Relaxed structures from a DFT study of one added water molecule (whole or as two hydroxyls) in amorphous In-Ga-Zn oxide (In:Ga:Zn = 10:1:1)

They can include metastable forms and reference structures, such as a clean host or a free molecule. Learned potentials proposed many of the starting structures, and made any amorphous part.

A periodic cell (Ga6H2In60O106Zn6), relaxed in r2SCAN:
180
Lattice="13.2396 0 0 0 13.2396 0 0 0 13.2396" pbc="T T T"
In 5.317 2.925 0.008
O 4.586 5.276 0.046
O 9.612 10.332 0.095
In 11.738 10.713 0.071
Zn 9.016 12.216 0.419
In 8.492 3.663 0.522
O 4.862 7.92 0.497
In 0.822 8.031 0.502
In 6.14 9.74 0.523
O 9.409 1.769 0.582
O 0.94 3.425 0.574
In 2.115 11.457 0.638
O 6.977 11.751 0.743
O 11.36 12.635 0.735
O 8.065 5.842 0.832
O 5.919 1.1 0.942
O 3.468 2.826 1.044
O 1.582 0.334 1.169
In 11.127 5.662 1.215
In 6.116 6.26 1.174
O 2.425 6.675 1.167
In 9.304 8.503 1.368
O 3.9 12.257 1.437
O 6.534 3.828 1.52
O 2.246 9.475 1.452
O 0.196 11.102 1.561
O 7.298 8.504 1.749
O 12.015 1.766 1.821
In 3.274 4.809 1.763
In 12.952 13.1 2.126
O 9.688 4.044 2.299
In 6.983 0.043 2.418
In 3.156 1.269 2.411
O 13.093 8.017 2.403
In 3.721 8.177 2.421
O 5.062 9.992 2.42
O 9.022 12.724 2.408
In 0.141 3.243 2.495
O 10.55 9.735 2.528
In 9.885 1.821 2.604
O 10.183 6.936 2.684
O 12.419 5.056 2.817
O 4.799 5.982 2.791
Ga 6.455 3.061 3.195
In 0.949 9.807 3.194
Ga 4.296 11.559 3.172
O 7.802 1.805 3.354
O 1.96 4.793 3.416
O 1.547 2.1 3.535
In 8.769 5.521 3.469
In 0.767 6.477 3.518
Zn 6.481 8.972 3.495
In 9.4 11.054 3.55
O 4.841 2.292 3.569
In 11.476 8.295 3.787
O 2.164 8.02 3.931
O 3.377 13.162 3.921
O 5.853 12.409 4.013
O 7.57 7.096 4.112
O 2.784 10.675 4.052
O 0.201 12.773 4.131
O 10.769 1.384 4.376
O 6.962 4.405 4.428
O 4.851 8.188 4.366
O 7.795 10.047 4.441
O 12.757 9.821 4.701
In 5.602 6.232 4.786
O 12.925 3.207 4.999
O 12.469 6.773 5.049
In 1.901 3.53 5.111
In 4.836 0.992 5.182
In 12.706 1.147 5.22
O 9.628 4.824 5.296
In 11.701 4.828 5.284
O 10.282 11.731 5.263
In 2.003 12.291 5.297
O 10.318 8.662 5.506
In 3.289 9.113 5.551
In 9.699 0.409 5.802
In 8.337 8.09 5.834
In 6.883 11.295 5.909
O 4.167 5.171 5.996
H 0.69 7.757 6.039
O 7.736 13.132 6.028
In 8.013 3.649 6.135
O 3.223 2.386 6.196
O 5.072 10.334 6.322
In 11.383 10.378 6.291
O 6.169 2.303 6.509
O 6.523 7.105 6.539
O 3.744 13.089 6.522
O 1.201 4.873 6.579
O 1.471 7.952 6.583
O 0.902 0.33 6.679
O 2.361 10.718 6.78
Zn 11.445 7.443 6.882
O 11.525 0.565 6.971
O 9.096 2.099 7
In 2.71 6.273 7.069
O 7.697 9.698 7.149
In 4.647 3.553 7.285
O 11.568 5.479 7.433
O 3.853 8.003 7.397
O 12.386 9.044 7.54
O 9.518 7.427 7.679
In 5.746 8.815 7.679
Zn 1.036 9.676 7.708
In 7.278 0.879 7.856
In 2.535 1.054 7.89
In 4.154 11.553 7.861
O 7.821 4.678 7.99
Zn 6.53 6.112 8.17
O 6.257 12.275 8.189
Ga 12.887 13.139 8.152
In 0.051 4.725 8.434
O 10.438 10.803 8.369
In 10.595 1.948 8.569
In 9.692 5.511 8.55
H 3.001 8.688 8.62
O 12.649 2.782 8.722
In 8.936 9.197 8.792
O 0.136 11.368 8.755
O 3.529 2.624 8.894
O 5.107 4.922 8.896
O 1.989 5.649 8.998
O 7.031 7.901 9.115
O 8.904 0.588 9.284
O 0.976 0.652 9.343
O 2.294 9.019 9.264
O 4.869 10.093 9.342
O 3.576 12.978 9.286
O 6.504 1.989 9.482
O 11.663 0.404 9.606
O 9.907 3.625 9.604
In 12.011 9.785 9.556
O 12.961 7.947 10.024
In 6.327 11.397 10.14
In 10.119 12.207 10.055
In 6.559 3.937 10.216
In 3.174 4.256 10.248
O 8.299 10.78 10.232
In 4.589 1.233 10.326
In 1.624 7.266 10.341
Ga 13.19 1.942 10.373
O 12.617 5.113 10.499
O 10.143 6.091 10.548
O 10.273 8.842 10.454
In 0.605 12.226 10.742
In 6.185 7.588 10.941
O 1.488 3.006 11.035
Ga 10.936 4.287 11.018
O 4.21 7.575 10.982
In 7.977 1.155 11.143
O 7.098 5.718 11.067
In 3.462 9.715 11.067
O 11.899 11.277 11.145
O 6.229 13.186 11.222
O 4.752 3.263 11.251
In 11.649 7.4 11.537
O 11.827 2.696 11.558
O 2.339 5.639 11.653
Zn 8.977 9.642 11.693
O 2.089 11.214 11.795
O 0.173 0.688 11.937
O 9.501 13.15 11.914
O 7.39 2.951 12.031
In 8.758 6.354 12.134
O 2.183 8.267 12.133
O 5.146 10.651 12.064
O 3.711 0.83 12.208
In 0.534 4.61 12.201
O 7.569 8.379 12.226
O 10.169 4.607 12.745
Ga 3.523 6.849 12.7
O 12.56 8.983 12.707
In 1.892 1.742 12.811
In 11.258 1.177 12.883
O 12.778 6.224 13.121
In 5.2 12.713 13.051
O 10.262 7.357 13.176

A periodic cell (Ga6H2In60O106Zn6), relaxed in HSE06:
180
Lattice="13.2396 0 0 0 13.2396 0 0 0 13.2396" pbc="T T T"
In 5.312 2.926 0.036
In 11.737 10.735 0.036
O 4.622 5.319 0.07
O 9.624 10.319 0.094
Zn 8.978 12.182 0.412
O 0.887 3.355 0.507
In 8.491 3.668 0.524
In 0.826 8.035 0.501
O 4.843 7.95 0.547
O 9.409 1.782 0.606
In 6.095 9.761 0.559
In 2.099 11.45 0.626
O 6.944 11.747 0.736
O 11.393 12.641 0.712
O 8.038 5.817 0.754
O 5.87 1.085 0.952
O 3.466 2.885 1.067
O 1.6 0.348 1.169
In 11.14 5.67 1.185
In 6.141 6.322 1.184
O 2.438 6.673 1.182
In 9.294 8.484 1.361
O 2.229 9.475 1.45
O 3.888 12.195 1.4
O 6.549 3.799 1.525
O 0.202 11.116 1.563
O 7.286 8.493 1.735
O 12.002 1.752 1.838
In 3.347 4.851 1.822
In 12.968 13.108 2.111
O 9.666 4.045 2.309
In 6.969 0.047 2.409
In 3.139 1.328 2.414
In 0.13 3.232 2.432
O 13.095 8.02 2.398
In 3.706 8.212 2.434
O 8.987 12.685 2.392
O 5.061 10 2.453
In 9.875 1.847 2.621
O 10.485 9.692 2.565
O 12.493 5.061 2.696
O 10.187 6.909 2.667
O 4.877 5.974 2.812
Ga 6.475 3.065 3.209
In 0.939 9.807 3.188
Ga 4.281 11.582 3.158
O 7.799 1.786 3.345
O 1.539 2.165 3.506
O 2.029 4.85 3.467
In 8.817 5.507 3.525
In 0.775 6.477 3.485
Zn 6.482 8.965 3.504
O 4.852 2.311 3.582
In 9.384 11.052 3.554
In 11.47 8.268 3.778
O 2.155 8.046 3.924
O 3.362 13.19 3.886
O 2.771 10.697 4.048
O 5.834 12.436 3.999
O 7.606 7.079 4.142
O 0.211 12.817 4.117
O 10.743 1.346 4.375
O 4.842 8.179 4.369
O 7.785 10.052 4.449
O 7 4.389 4.454
O 12.727 9.816 4.669
In 5.623 6.239 4.809
O 12.91 3.204 5.015
O 12.48 6.736 5.011
In 1.871 3.545 5.109
In 4.821 1.003 5.169
In 12.68 1.149 5.218
O 9.678 4.779 5.313
O 10.268 11.708 5.269
In 2.004 12.311 5.283
In 11.737 4.825 5.386
O 10.327 8.616 5.515
In 3.29 9.128 5.545
In 9.699 0.387 5.821
In 8.337 8.091 5.859
In 6.887 11.287 5.915
O 4.197 5.198 6.04
H 0.701 7.751 6.028
O 7.749 13.104 6.063
O 3.201 2.413 6.193
In 8.038 3.639 6.153
O 5.079 10.349 6.33
In 11.372 10.349 6.265
O 6.158 2.288 6.523
O 6.522 7.124 6.55
O 3.73 13.104 6.497
O 1.2 4.865 6.607
O 1.473 7.947 6.575
O 0.898 0.335 6.666
O 2.367 10.728 6.765
Zn 11.437 7.455 6.909
O 11.525 0.563 6.959
O 9.092 2.076 7.011
In 2.707 6.278 7.072
O 7.695 9.698 7.151
In 4.645 3.55 7.282
O 3.846 8.015 7.382
O 11.591 5.506 7.472
O 12.389 9.064 7.533
O 9.513 7.438 7.709
In 5.73 8.824 7.679
Zn 1.054 9.682 7.71
In 4.157 11.579 7.847
In 7.268 0.877 7.866
In 2.523 1.069 7.874
O 7.866 4.709 7.947
Ga 12.883 13.139 8.141
Zn 6.55 6.106 8.175
O 6.245 12.288 8.208
O 10.425 10.799 8.377
In 0.065 4.705 8.459
In 10.586 1.945 8.583
In 9.701 5.526 8.578
H 3.004 8.676 8.625
O 12.642 2.773 8.717
In 8.924 9.214 8.799
O 0.132 11.366 8.755
O 3.528 2.629 8.889
O 5.129 4.896 8.9
O 1.996 5.659 9.004
O 7.003 7.933 9.109
O 3.574 13.012 9.25
O 0.965 0.649 9.324
O 8.887 0.594 9.302
O 2.304 8.993 9.272
O 4.844 10.124 9.336
O 6.491 1.986 9.496
In 11.997 9.791 9.541
O 11.643 0.386 9.577
O 9.939 3.644 9.589
O 12.961 7.965 10.044
In 6.315 11.393 10.14
In 10.107 12.211 10.054
In 3.168 4.242 10.243
O 8.281 10.777 10.241
In 4.577 1.234 10.323
In 6.522 3.918 10.255
In 1.612 7.264 10.35
Ga 13.186 1.934 10.368
O 10.272 8.848 10.448
O 12.648 5.064 10.505
O 10.191 6.089 10.563
In 0.605 12.217 10.723
In 6.212 7.557 10.934
O 1.485 3.005 11.018
Ga 10.961 4.271 11.022
O 7.169 5.713 10.954
O 4.251 7.605 11.034
In 7.949 1.139 11.146
In 3.469 9.707 11.07
O 11.895 11.277 11.126
O 6.206 13.176 11.222
O 4.735 3.262 11.279
O 11.781 2.632 11.527
O 2.368 5.64 11.643
In 11.65 7.436 11.553
Zn 8.966 9.627 11.694
O 2.08 11.204 11.786
O 0.191 0.668 11.907
O 9.471 13.144 11.919
O 7.386 2.932 12.04
In 8.779 6.34 12.109
O 2.184 8.252 12.131
O 5.143 10.639 12.067
O 3.698 0.832 12.197
In 0.576 4.63 12.202
O 7.598 8.32 12.212
Ga 3.535 6.856 12.718
O 12.559 8.997 12.734
In 1.876 1.716 12.779
O 10.192 4.594 12.751
In 11.219 1.177 12.894
In 5.176 12.712 13.044
O 12.799 6.245 13.082
O 10.263 7.348 13.18

A periodic cell (Ga6H2In60O106Zn6), relaxed in r2SCAN:
180
Lattice="13.2396 0 0 0 13.2396 0 0 0 13.2396" pbc="T T T"
O 4.513 5.308 0.035
In 11.77 10.725 0.011
O 9.652 10.323 0.096
Zn 9.034 12.202 0.406
In 8.471 3.647 0.506
O 4.861 7.912 0.49
In 0.806 8.056 0.49
In 6.163 9.733 0.472
O 9.395 1.755 0.564
O 0.954 3.428 0.553
In 2.123 11.473 0.651
O 7.003 11.743 0.698
O 11.362 12.629 0.707
O 8.056 5.838 0.847
O 5.972 1.081 0.892
O 3.468 2.824 1.044
In 6.094 6.219 1.145
O 1.575 0.353 1.161
In 11.111 5.646 1.189
O 2.347 6.691 1.33
In 9.345 8.513 1.385
O 3.91 12.304 1.403
O 6.497 3.817 1.464
O 2.241 9.488 1.493
O 0.194 11.106 1.535
O 7.335 8.534 1.719
O 12.011 1.764 1.79
In 3.278 4.803 1.765
In 12.943 13.101 2.103
O 9.681 4.038 2.282
In 7.009 0.044 2.388
In 3.135 1.285 2.411
O 13.092 8.067 2.395
In 3.722 8.201 2.392
O 5.085 10.029 2.365
O 9.04 12.712 2.402
In 0.142 3.228 2.468
In 9.888 1.827 2.583
O 10.557 9.721 2.582
O 12.454 5.053 2.715
O 10.212 6.928 2.687
O 4.814 5.943 2.784
Ga 4.336 11.601 3.117
Ga 6.45 3.07 3.157
In 0.932 9.844 3.2
O 7.806 1.82 3.316
In 0.8 6.45 3.332
O 1.979 4.758 3.432
Zn 6.532 9.012 3.441
O 4.847 2.293 3.545
In 8.781 5.526 3.456
O 1.505 2.069 3.553
In 9.426 11.067 3.574
In 11.497 8.27 3.824
O 3.392 13.18 3.906
O 2.82 10.713 3.987
O 5.873 12.432 3.978
O 7.6 7.107 4.109
O 2.123 8.055 4.057
O 0.204 12.747 4.104
O 4.9 8.196 4.242
O 10.794 1.339 4.331
O 6.98 4.408 4.389
O 7.821 10.046 4.468
O 12.753 9.832 4.699
In 5.62 6.237 4.76
O 12.912 3.228 4.979
O 12.538 6.709 4.985
In 1.894 3.51 5.122
In 4.866 0.981 5.157
In 12.736 1.156 5.176
O 9.634 4.827 5.294
In 11.701 4.835 5.33
O 10.272 11.704 5.321
In 2.016 12.308 5.27
H 1.585 7.87 5.433
In 3.495 9.262 5.443
O 10.365 8.623 5.57
In 9.731 0.415 5.794
In 8.343 8.106 5.835
O 4.213 5.141 5.97
In 6.964 11.297 5.976
O 7.758 13.158 5.997
In 8.016 3.646 6.105
H 0.385 7.229 6.079
O 3.255 2.368 6.17
O 5.136 10.36 6.313
In 11.445 10.376 6.32
O 1.253 7.636 6.379
O 6.192 2.299 6.48
O 6.515 7.119 6.514
O 3.759 13.077 6.505
O 0.924 0.354 6.64
O 1.266 4.774 6.672
O 2.38 10.69 6.704
O 11.551 0.605 6.941
O 9.116 2.111 6.979
Zn 11.401 7.491 7.009
In 2.777 6.216 7.09
O 3.807 7.996 7.123
O 7.689 9.675 7.182
In 4.67 3.536 7.272
O 11.588 5.521 7.451
O 12.495 9.044 7.545
O 9.49 7.413 7.715
In 5.68 8.777 7.686
In 7.297 0.894 7.836
Zn 1.16 9.744 7.833
In 2.551 1.069 7.863
In 4.16 11.555 7.853
O 7.816 4.668 7.969
Zn 6.538 6.108 8.136
Ga 12.897 13.176 8.122
O 6.284 12.278 8.152
O 10.473 10.758 8.37
In 0.063 4.744 8.483
In 10.599 1.955 8.559
In 9.682 5.491 8.558
O 12.632 2.803 8.724
O 0.124 11.42 8.706
In 8.937 9.191 8.813
O 3.53 2.644 8.882
O 5.102 4.939 8.868
O 1.996 5.715 9.014
O 6.996 7.871 9.098
O 8.911 0.578 9.261
O 0.988 0.685 9.308
O 4.892 10.093 9.289
O 3.584 12.986 9.274
O 6.501 2.008 9.446
O 2.071 9.258 9.467
O 11.667 0.412 9.58
O 9.876 3.612 9.604
In 12.073 9.747 9.566
O 12.903 7.834 9.976
In 10.15 12.194 10.024
In 6.345 11.392 10.109
In 6.564 3.952 10.201
In 3.17 4.296 10.242
O 8.315 10.781 10.229
In 4.601 1.258 10.296
In 1.66 7.398 10.305
Ga 13.189 1.951 10.362
O 12.574 5.083 10.521
O 10.284 8.841 10.46
O 10.098 6.075 10.553
In 0.65 12.228 10.693
O 4.183 7.596 10.935
In 6.157 7.596 10.929
O 1.485 3.033 11.017
Ga 10.907 4.262 11.024
In 3.422 9.774 10.995
In 7.995 1.145 11.123
O 7.048 5.72 11.121
O 11.939 11.278 11.106
O 4.758 3.305 11.227
O 6.236 13.19 11.177
O 11.798 2.667 11.539
In 11.636 7.363 11.526
O 2.318 5.686 11.642
Zn 8.993 9.642 11.698
O 2.121 11.298 11.826
O 0.198 0.689 11.9
O 9.517 13.133 11.888
O 7.396 2.938 11.996
O 5.147 10.655 12.016
In 8.731 6.364 12.144
O 3.77 0.909 12.209
In 0.544 4.642 12.195
O 2.22 8.276 12.204
O 7.548 8.402 12.2
O 12.569 8.984 12.645
O 10.146 4.596 12.741
Ga 3.521 6.878 12.66
In 1.893 1.746 12.786
In 11.244 1.165 12.86
In 5.221 12.702 13.011
O 12.774 6.24 13.12
In 5.291 2.858 13.207
O 10.253 7.35 13.172

A periodic cell (Ga6H2In60O106Zn6), relaxed in HSE06:
180
Lattice="13.2396 0 0 0 13.2396 0 0 0 13.2396" pbc="T T T"
In 5.296 2.868 -0.001
O 4.564 5.365 0.071
O 9.653 10.303 0.11
Zn 8.995 12.167 0.402
O 0.898 3.352 0.472
In 8.474 3.656 0.506
O 4.834 7.953 0.543
In 0.807 8.062 0.49
In 6.129 9.744 0.493
O 9.392 1.77 0.593
In 2.099 11.481 0.636
O 6.969 11.729 0.683
O 11.387 12.638 0.687
O 8.03 5.813 0.752
O 5.937 1.064 0.882
O 3.471 2.886 1.06
O 1.58 0.37 1.156
In 11.125 5.651 1.159
In 6.131 6.314 1.17
O 2.373 6.695 1.36
In 9.322 8.48 1.391
O 3.89 12.268 1.369
O 6.529 3.781 1.469
O 2.217 9.505 1.481
O 0.191 11.123 1.544
O 7.304 8.492 1.716
O 11.99 1.75 1.806
In 3.376 4.845 1.837
In 12.951 13.111 2.093
O 9.669 4.046 2.292
In 6.997 0.056 2.374
In 3.12 1.34 2.401
In 0.135 3.209 2.391
O 13.096 8.066 2.389
In 3.696 8.266 2.398
O 5.086 10.052 2.39
O 9 12.666 2.388
In 9.878 1.858 2.604
O 12.546 5.053 2.571
O 10.482 9.664 2.63
O 10.219 6.892 2.673
O 4.935 5.895 2.818
Ga 4.319 11.637 3.101
Ga 6.475 3.08 3.172
In 0.918 9.846 3.193
O 7.807 1.803 3.309
In 0.824 6.444 3.286
O 1.505 2.141 3.508
O 4.862 2.315 3.548
O 2.069 4.825 3.491
In 8.839 5.503 3.53
Zn 6.521 9.022 3.452
In 9.404 11.061 3.582
In 11.497 8.233 3.82
O 5.846 12.477 3.949
O 3.367 13.218 3.872
O 2.119 8.101 4.037
O 2.811 10.742 3.983
O 0.213 12.796 4.093
O 7.648 7.083 4.152
O 4.886 8.185 4.228
O 10.765 1.302 4.333
O 7.03 4.387 4.424
O 7.805 10.051 4.484
O 12.719 9.826 4.664
In 5.648 6.246 4.786
O 12.562 6.647 4.915
O 12.9 3.218 4.997
In 4.851 0.998 5.135
In 1.865 3.522 5.113
In 12.704 1.158 5.182
O 9.692 4.769 5.325
O 10.259 11.677 5.327
In 2.017 12.334 5.255
In 11.743 4.826 5.437
H 1.569 7.866 5.414
In 3.49 9.28 5.429
O 10.383 8.566 5.588
In 9.731 0.388 5.813
In 8.347 8.108 5.863
O 4.25 5.171 6.021
H 0.384 7.152 5.995
In 6.974 11.285 6.008
O 7.77 13.13 6.027
In 8.04 3.629 6.132
O 3.235 2.395 6.165
O 1.228 7.579 6.327
In 11.435 10.342 6.293
O 5.138 10.366 6.311
O 6.183 2.286 6.496
O 6.51 7.143 6.528
O 3.752 13.096 6.476
O 0.92 0.358 6.632
O 1.261 4.755 6.696
O 2.384 10.712 6.692
O 11.55 0.594 6.933
O 9.111 2.081 6.997
In 2.762 6.22 7.078
Zn 11.399 7.515 7.085
O 3.784 8.007 7.094
O 7.692 9.671 7.189
In 4.669 3.534 7.269
O 11.616 5.553 7.494
O 12.505 9.076 7.55
In 5.646 8.784 7.683
In 7.287 0.89 7.845
In 2.543 1.085 7.847
O 9.486 7.426 7.76
In 4.169 11.585 7.828
O 7.856 4.699 7.933
Zn 1.184 9.798 7.873
Zn 6.553 6.106 8.146
Ga 12.896 13.179 8.118
O 6.284 12.278 8.159
O 10.455 10.754 8.383
In 0.083 4.718 8.505
In 10.589 1.948 8.578
In 9.689 5.504 8.587
O 12.621 2.791 8.716
O 0.125 11.424 8.726
In 8.919 9.209 8.828
O 3.535 2.646 8.877
O 5.124 4.911 8.88
O 2.006 5.725 9.014
O 6.957 7.908 9.09
O 3.591 13.02 9.23
O 8.892 0.581 9.282
O 0.981 0.685 9.292
O 4.868 10.124 9.272
O 6.488 2 9.458
O 2.098 9.222 9.475
O 11.646 0.39 9.554
O 9.911 3.632 9.588
In 12.047 9.759 9.56
O 12.899 7.863 10.003
In 10.133 12.198 10.03
In 6.327 11.385 10.108
In 6.535 3.928 10.233
In 3.174 4.284 10.232
O 8.291 10.777 10.243
In 4.587 1.259 10.296
In 1.644 7.389 10.313
Ga 13.189 1.949 10.356
O 12.614 5.035 10.523
O 10.271 8.847 10.465
O 10.158 6.074 10.567
In 0.635 12.228 10.689
In 6.181 7.566 10.921
O 1.487 3.035 10.991
Ga 10.939 4.249 11.026
O 7.138 5.724 10.979
O 4.222 7.629 10.993
In 3.422 9.762 10.999
In 7.962 1.127 11.128
O 11.921 11.277 11.098
O 6.21 13.177 11.172
O 4.746 3.301 11.259
O 11.752 2.604 11.504
In 11.636 7.404 11.548
O 2.359 5.678 11.633
Zn 8.973 9.63 11.711
O 2.095 11.281 11.817
O 0.212 0.678 11.871
O 9.483 13.128 11.897
O 7.402 2.926 11.996
O 5.134 10.646 12.014
In 8.756 6.348 12.111
O 3.746 0.897 12.193
In 0.59 4.662 12.193
O 2.209 8.248 12.204
O 7.549 8.365 12.204
In 1.882 1.724 12.747
O 10.175 4.582 12.744
Ga 3.534 6.885 12.681
O 12.562 9.003 12.68
In 11.199 1.169 12.873
In 5.196 12.696 13.001
O 12.796 6.263 13.077
O 10.247 7.344 13.178
In 11.757 10.743 13.233

A periodic cell (Ga6In60O105Zn6), relaxed in r2SCAN:
177
Lattice="13.2396 0 0 0 13.2396 0 0 0 13.2396" pbc="T T T"
O 9.688 10.314 0.033
O 4.935 7.859 0.442
Zn 9.079 12.184 0.388
O 9.423 1.72 0.539
O 1.019 3.469 0.546
In 8.489 3.609 0.466
In 0.827 7.972 0.511
In 6.194 9.704 0.454
In 2.141 11.428 0.644
O 7.034 11.727 0.668
O 11.393 12.608 0.675
O 5.999 1.053 0.864
O 8.059 5.823 0.863
O 3.476 2.783 1.035
In 6.069 6.103 1.083
O 1.592 0.341 1.153
In 11.129 5.608 1.217
O 2.46 6.683 1.167
In 9.383 8.519 1.326
O 6.508 3.776 1.419
O 3.927 12.263 1.367
O 2.262 9.435 1.478
O 0.22 11.077 1.526
In 3.218 4.778 1.701
O 7.407 8.61 1.729
O 12.04 1.759 1.755
In 12.956 13.078 2.082
O 9.695 4.022 2.238
O 5.09 9.989 2.337
In 7.04 0.006 2.353
In 3.11 1.288 2.426
In 0.158 3.25 2.418
O 13.154 7.948 2.443
In 3.754 8.136 2.366
O 9.075 12.685 2.396
O 10.599 9.739 2.514
In 9.91 1.806 2.556
O 10.212 6.927 2.65
O 4.789 5.909 2.741
O 12.376 4.979 2.904
Ga 6.452 3.036 3.118
Ga 4.345 11.567 3.081
In 0.97 9.776 3.182
O 7.816 1.796 3.282
O 1.931 4.776 3.383
In 8.76 5.524 3.384
Zn 6.545 9.001 3.432
O 4.845 2.278 3.534
O 1.471 2.095 3.558
In 9.451 11.029 3.577
In 0.78 6.471 3.687
In 11.487 8.286 3.775
O 5.878 12.411 3.942
O 3.398 13.161 3.88
O 2.824 10.7 3.958
O 7.607 7.094 4.107
O 2.181 8.011 4.071
O 0.215 12.762 4.084
O 4.917 8.169 4.232
O 10.82 1.419 4.329
O 6.977 4.387 4.335
O 7.829 10.041 4.466
O 12.772 9.831 4.647
In 5.643 6.211 4.708
O 12.391 6.75 5.044
In 4.91 0.934 5.11
In 1.889 3.558 5.116
In 12.767 1.162 5.17
O 12.972 3.214 5.246
O 9.605 4.805 5.222
In 11.661 4.785 5.204
In 2.021 12.294 5.235
O 10.36 11.721 5.274
In 3.43 9.201 5.399
O 10.354 8.694 5.51
In 9.76 0.407 5.749
In 8.361 8.091 5.825
O 4.285 5.095 5.954
In 6.962 11.263 5.979
O 7.791 13.115 5.96
In 8.028 3.626 6.056
O 3.204 2.399 6.182
O 5.118 10.305 6.281
In 11.498 10.354 6.291
O 6.208 2.256 6.432
O 1.244 5.111 6.444
O 6.47 7.12 6.498
O 3.784 13.087 6.475
O 0.938 0.308 6.635
O 2.396 10.697 6.67
Zn 11.566 7.438 6.835
O 11.564 0.601 6.933
O 9.122 2.091 6.944
In 2.888 6.171 7.076
O 3.663 8.021 7.145
O 7.685 9.643 7.181
In 4.709 3.479 7.261
O 11.578 5.461 7.396
O 12.635 9.009 7.477
O 9.558 7.407 7.637
In 5.657 8.749 7.667
In 7.334 0.866 7.795
In 2.559 1.049 7.842
In 4.182 11.542 7.808
O 7.843 4.658 7.923
Zn 1.205 9.864 7.88
Zn 6.563 6.085 8.108
O 6.305 12.248 8.105
Ga 12.916 13.173 8.11
O 10.533 10.71 8.328
In 0.058 4.774 8.398
In 10.634 1.95 8.513
In 9.718 5.492 8.505
O 12.7 2.812 8.695
O 0.134 11.42 8.705
O 5.114 4.915 8.838
In 8.976 9.146 8.77
O 3.549 2.613 8.868
O 2.007 5.649 8.952
O 6.99 7.831 9.08
O 8.944 0.543 9.219
O 3.604 12.958 9.24
O 1.012 0.668 9.303
O 4.899 10.071 9.256
O 6.522 1.988 9.394
O 2.082 9.255 9.47
In 12.105 9.693 9.518
O 11.692 0.416 9.571
O 9.907 3.594 9.56
O 12.928 7.799 9.965
In 10.191 12.165 9.993
In 6.372 11.352 10.07
In 6.59 3.929 10.179
In 3.192 4.261 10.229
O 8.351 10.756 10.174
In 4.63 1.224 10.262
Ga 13.222 1.95 10.339
In 1.691 7.371 10.272
O 10.316 8.809 10.423
O 12.579 5.088 10.484
O 10.091 6.054 10.522
In 0.659 12.216 10.695
O 4.186 7.569 10.907
In 6.164 7.57 10.928
O 1.519 3.003 11.019
Ga 10.914 4.254 10.991
In 3.434 9.752 10.997
In 8.024 1.108 11.079
O 7.036 5.684 11.15
O 11.972 11.228 11.081
O 6.261 13.155 11.135
O 4.788 3.267 11.189
O 11.845 2.682 11.528
In 11.653 7.327 11.513
O 2.314 5.67 11.584
Zn 9.017 9.62 11.649
O 2.146 11.298 11.817
O 0.213 0.684 11.892
O 9.556 13.114 11.852
O 7.429 2.9 11.953
O 5.179 10.623 11.988
In 0.543 4.613 12.146
In 8.741 6.334 12.137
O 3.807 0.897 12.187
O 2.212 8.268 12.172
O 7.583 8.378 12.17
O 10.151 4.576 12.715
Ga 3.514 6.856 12.65
O 12.579 8.915 12.685
In 11.275 1.148 12.825
In 1.923 1.723 12.778
In 5.247 12.672 12.984
O 10.271 7.311 13.146
In 5.286 2.812 13.174
O 4.501 5.227 13.213
O 12.772 6.163 13.151
In 11.806 10.69 13.236
